Relaxed structures from a DFT study of the reaction Al(CH3)3(g) → Al(CH3)2* + CH3* (dissociative adsorption; Al(CH3)2 goes to the P atom and CH3 to the Ga atom) at two bonded surface atoms (bare Ga and bare P) on clean GaP(110)

They can include metastable forms, forms that only their symmetry keeps from distorting, and reference structures, such as a clean host or a free molecule. Many lattices were held, and may come from another functional. Learned potentials proposed many of the starting structures, and made any amorphous part.

A slab (1 Al, 3 C, 30 Ga, 21 H and 30 P atoms), relaxed in r2SCAN+rVV10 with the first 24 atoms held:
85
Lattice="11.5332 0 0 0 10.8736 0 0 0 27.5" pbc="T T F"
H 1.922 3.625 6
H 5.767 3.625 6
H 9.611 3.625 6
H 1.922 9.062 6
H 5.767 9.062 6
H 9.611 9.062 6
H 0 0.534 6.114
H 3.844 0.534 6.114
H 7.689 0.534 6.114
H 0 5.97 6.114
H 3.844 5.97 6.114
H 7.689 5.97 6.114
P 0 1.359 7.282
P 3.844 1.359 7.282
P 7.689 1.359 7.282
Ga 1.922 2.718 7.282
Ga 5.767 2.718 7.282
Ga 9.611 2.718 7.282
P 0 6.796 7.282
P 3.844 6.796 7.282
P 7.689 6.796 7.282
Ga 1.922 8.155 7.282
Ga 5.767 8.155 7.282
Ga 9.611 8.155 7.282
P 1.925 4.01 9.22
P 5.765 4.002 9.23
P 9.61 4.008 9.22
Ga 3.849 5.368 9.176
Ga 7.686 5.365 9.174
Ga 11.531 5.367 9.173
P 1.921 9.452 9.215
P 5.766 9.454 9.215
P 9.608 9.456 9.212
Ga 3.844 10.814 9.178
Ga 7.687 10.817 9.178
Ga 11.532 10.813 9.177
P 3.846 1.278 11.132
P 7.686 1.281 11.125
P 11.53 1.281 11.128
Ga 1.919 2.647 11.125
Ga 9.606 2.651 11.129
P 3.843 6.712 11.124
P 7.695 6.711 11.117
P 11.522 6.713 11.115
Ga 1.915 8.071 11.101
Ga 5.773 8.072 11.1
Ga 9.609 8.089 11.105
Ga 5.768 2.654 11.157
P 1.909 4.062 13.032
P 1.912 9.447 13.028
P 5.805 9.439 13.033
P 9.608 9.469 13.029
Ga 3.87 10.735 13.044
P 5.768 4.018 13.076
P 9.598 4.022 13.062
Ga 3.865 5.393 13.117
Ga 7.672 5.391 13.106
Ga 11.509 5.4 13.105
Ga 11.532 10.825 13.109
Ga 7.694 10.855 13.12
Ga 1.837 2.335 14.554
Ga 9.576 2.263 14.585
Ga 1.913 7.717 14.561
Ga 5.778 7.711 14.571
Ga 9.62 7.736 14.559
Ga 5.811 2.549 14.902
P 3.82 1.216 14.956
P 7.667 1.126 15.157
P 11.514 1.138 15.171
P 3.84 6.6 15.169
P 7.707 6.589 15.164
P 11.528 6.583 15.167
H 6.706 4.098 16.454
C 5.746 3.629 16.705
H 5.016 4.441 16.747
H 2.506 3.83 16.944
Al 4.297 1.965 17.192
C 2.759 3.067 17.695
H 5.959 3.259 17.722
H 6.144 0.325 17.878
H 1.863 2.46 17.87
C 5.219 0.689 18.335
H 4.586 10.691 18.534
H 2.959 3.62 18.622
H 5.48 1.126 19.306

A slab (1 Al, 3 C, 30 Ga, 21 H and 30 P atoms), relaxed in r2SCAN+rVV10 with the first 24 atoms held:
85
Lattice="11.5332 0 0 0 10.8736 0 0 0 27.5" pbc="T T F"
H 1.922 3.625 6
H 5.767 3.625 6
H 9.611 3.625 6
H 1.922 9.062 6
H 5.767 9.062 6
H 9.611 9.062 6
H 0 0.534 6.114
H 3.844 0.534 6.114
H 7.689 0.534 6.114
H 0 5.97 6.114
H 3.844 5.97 6.114
H 7.689 5.97 6.114
P 0 1.359 7.282
P 3.844 1.359 7.282
P 7.689 1.359 7.282
Ga 1.922 2.718 7.282
Ga 5.767 2.718 7.282
Ga 9.611 2.718 7.282
P 0 6.796 7.282
P 3.844 6.796 7.282
P 7.689 6.796 7.282
Ga 1.922 8.155 7.282
Ga 5.767 8.155 7.282
Ga 9.611 8.155 7.282
P 1.923 4.017 9.216
P 5.767 4.005 9.23
P 9.609 4.012 9.218
Ga 3.852 5.37 9.178
Ga 7.684 5.37 9.175
Ga 11.529 5.37 9.173
P 1.921 9.449 9.216
P 5.768 9.447 9.219
P 9.609 9.449 9.217
Ga 3.846 10.806 9.168
Ga 7.688 10.814 9.179
Ga 11.531 10.809 9.176
P 3.849 1.303 11.093
P 7.686 1.284 11.122
P 11.529 1.285 11.122
Ga 1.915 2.653 11.115
Ga 9.603 2.653 11.125
P 3.848 6.702 11.135
P 7.69 6.703 11.128
P 11.528 6.702 11.123
Ga 1.92 8.062 11.099
Ga 5.773 8.072 11.113
Ga 9.608 8.078 11.113
Ga 5.779 2.669 11.164
P 1.917 9.459 13.012
P 5.788 9.468 13.03
P 9.597 9.471 13.025
Ga 3.855 10.796 12.997
Ga 7.688 0.001 13.128
P 1.934 4.03 13.054
P 5.772 3.969 13.116
P 9.601 4.022 13.056
Ga 3.893 5.377 13.132
Ga 7.658 5.374 13.117
Ga 11.523 5.377 13.111
Ga 11.523 10.815 13.087
Ga 1.91 7.722 14.544
Ga 9.615 7.732 14.544
Ga 1.811 2.284 14.562
Ga 9.573 2.27 14.578
Ga 5.788 7.742 14.579
P 3.867 1.268 14.962
Ga 5.896 2.648 15.101
P 7.695 1.127 15.172
P 11.489 1.115 15.167
P 3.844 6.623 15.167
P 7.703 6.596 15.161
P 11.53 6.583 15.155
H 1.243 9.589 16.381
H 6.303 9.714 16.401
Al 3.761 10.313 16.429
C 5.701 3.64 16.792
H 4.757 4.189 16.825
H 6.52 4.353 16.91
C 2.068 9.623 17.102
C 5.469 9.667 17.111
H 5.395 8.655 17.523
H 5.735 2.927 17.621
H 2.189 8.635 17.559
H 1.702 10.3 17.887
H 5.788 10.325 17.933

A slab (1 Al, 3 C, 30 Ga, 21 H and 30 P atoms), relaxed in r2SCAN+rVV10 with the first 24 atoms held:
85
Lattice="11.5332 0 0 0 10.8736 0 0 0 27.5" pbc="T T F"
H 1.922 3.625 6
H 5.767 3.625 6
H 9.611 3.625 6
H 1.922 9.062 6
H 5.767 9.062 6
H 9.611 9.062 6
H 0 0.534 6.114
H 3.844 0.534 6.114
H 7.689 0.534 6.114
H 0 5.97 6.114
H 3.844 5.97 6.114
H 7.689 5.97 6.114
P 0 1.359 7.282
P 3.844 1.359 7.282
P 7.689 1.359 7.282
Ga 1.922 2.718 7.282
Ga 5.767 2.718 7.282
Ga 9.611 2.718 7.282
P 0 6.796 7.282
P 3.844 6.796 7.282
P 7.689 6.796 7.282
Ga 1.922 8.155 7.282
Ga 5.767 8.155 7.282
Ga 9.611 8.155 7.282
P 1.922 4.014 9.216
P 5.768 4.015 9.216
P 9.611 4.013 9.216
Ga 3.844 5.375 9.178
Ga 7.691 5.376 9.18
Ga 11.531 5.375 9.18
P 1.922 9.447 9.218
P 5.767 9.448 9.218
P 9.61 9.448 9.222
Ga 0 10.807 9.176
Ga 3.845 10.806 9.175
Ga 7.688 10.807 9.176
P 3.844 1.283 11.122
P 7.691 1.274 11.127
P 11.531 1.273 11.127
Ga 1.915 2.646 11.112
Ga 5.774 2.646 11.111
Ga 9.611 2.649 11.115
P 3.844 6.712 11.123
P 7.69 6.715 11.13
P 11.531 6.715 11.129
Ga 1.921 8.077 11.114
Ga 5.767 8.078 11.116
Ga 9.611 8.087 11.13
P 1.922 4.043 13.027
P 5.766 4.041 13.028
P 9.61 4.043 13.031
P 1.918 9.431 13.04
P 5.77 9.431 13.041
Ga 0 5.412 13.131
Ga 3.845 5.416 13.129
Ga 7.688 5.412 13.132
P 9.61 9.459 13.067
Ga 0.012 10.811 13.109
Ga 3.844 10.78 13.062
Ga 7.676 10.812 13.108
Ga 9.611 2.3 14.54
Ga 1.85 2.329 14.562
Ga 5.838 2.329 14.565
Ga 9.61 7.706 14.597
Ga 1.918 7.791 14.728
Ga 5.769 7.79 14.728
P 3.843 1.234 15.066
P 7.708 1.145 15.171
P 11.515 1.146 15.171
P 3.844 6.562 15.161
P 7.693 6.571 15.189
P 11.527 6.571 15.188
H 1.973 9.656 15.768
H 5.71 9.657 15.77
C 2.221 9.493 16.833
C 5.463 9.495 16.835
H 2.501 8.452 17.043
H 5.186 8.454 17.047
Al 3.84 10.644 17.136
H 1.304 9.72 17.382
H 6.38 9.726 17.383
C 3.835 1.052 18.616
H 2.956 1.706 18.597
H 4.721 1.698 18.61
H 3.826 0.536 19.583

A slab (1 Al, 3 C, 30 Ga, 21 H and 30 P atoms), relaxed in r2SCAN+rVV10 with the first 24 atoms held:
85
Lattice="11.5332 0 0 0 10.8736 0 0 0 27.5" pbc="T T F"
H 1.922 3.625 6
H 5.767 3.625 6
H 9.611 3.625 6
H 1.922 9.062 6
H 5.767 9.062 6
H 9.611 9.062 6
H 0 0.534 6.114
H 3.844 0.534 6.114
H 7.689 0.534 6.114
H 0 5.97 6.114
H 3.844 5.97 6.114
H 7.689 5.97 6.114
P 0 1.359 7.282
P 3.844 1.359 7.282
P 7.689 1.359 7.282
Ga 1.922 2.718 7.282
Ga 5.767 2.718 7.282
Ga 9.611 2.718 7.282
P 0 6.796 7.282
P 3.844 6.796 7.282
P 7.689 6.796 7.282
Ga 1.922 8.155 7.282
Ga 5.767 8.155 7.282
Ga 9.611 8.155 7.282
P 1.922 4.014 9.216
P 5.768 4.014 9.217
P 9.611 4.012 9.217
Ga 3.845 5.375 9.179
Ga 7.691 5.376 9.18
Ga 11.531 5.375 9.18
P 1.923 9.447 9.218
P 5.767 9.447 9.219
P 9.61 9.447 9.223
Ga 0 10.806 9.176
Ga 3.845 10.806 9.174
Ga 7.689 10.808 9.177
P 3.844 1.282 11.122
P 7.691 1.272 11.131
P 11.531 1.273 11.128
Ga 1.915 2.646 11.112
Ga 5.774 2.645 11.114
Ga 9.611 2.647 11.116
P 3.845 6.711 11.126
P 7.691 6.715 11.131
P 11.531 6.715 11.129
Ga 1.922 8.077 11.116
Ga 5.767 8.078 11.118
Ga 9.611 8.088 11.132
P 1.923 4.043 13.028
P 5.766 4.039 13.031
P 9.611 4.042 13.031
P 1.919 9.43 13.041
P 5.771 9.431 13.046
Ga 0 5.412 13.131
Ga 3.846 5.416 13.132
Ga 7.688 5.41 13.133
P 9.612 9.459 13.069
Ga 0.013 10.812 13.11
Ga 3.845 10.779 13.062
Ga 7.678 10.812 13.116
Ga 9.613 2.3 14.541
Ga 1.852 2.331 14.564
Ga 5.841 2.329 14.571
Ga 9.61 7.705 14.597
Ga 1.917 7.791 14.731
Ga 5.769 7.786 14.729
P 3.845 1.234 15.063
P 7.711 1.146 15.178
P 11.517 1.146 15.172
P 3.843 6.564 15.165
P 7.693 6.569 15.19
P 11.527 6.57 15.188
H 5.724 9.632 15.8
H 1.981 9.653 15.768
C 2.224 9.493 16.834
C 5.466 9.508 16.869
H 2.513 8.456 17.05
H 5.207 8.469 17.111
Al 3.838 10.652 17.138
H 1.305 9.719 17.38
H 6.378 9.769 17.411
H 2.936 1.744 18.546
C 3.812 1.087 18.596
H 4.699 1.731 18.59
H 3.783 0.595 19.575
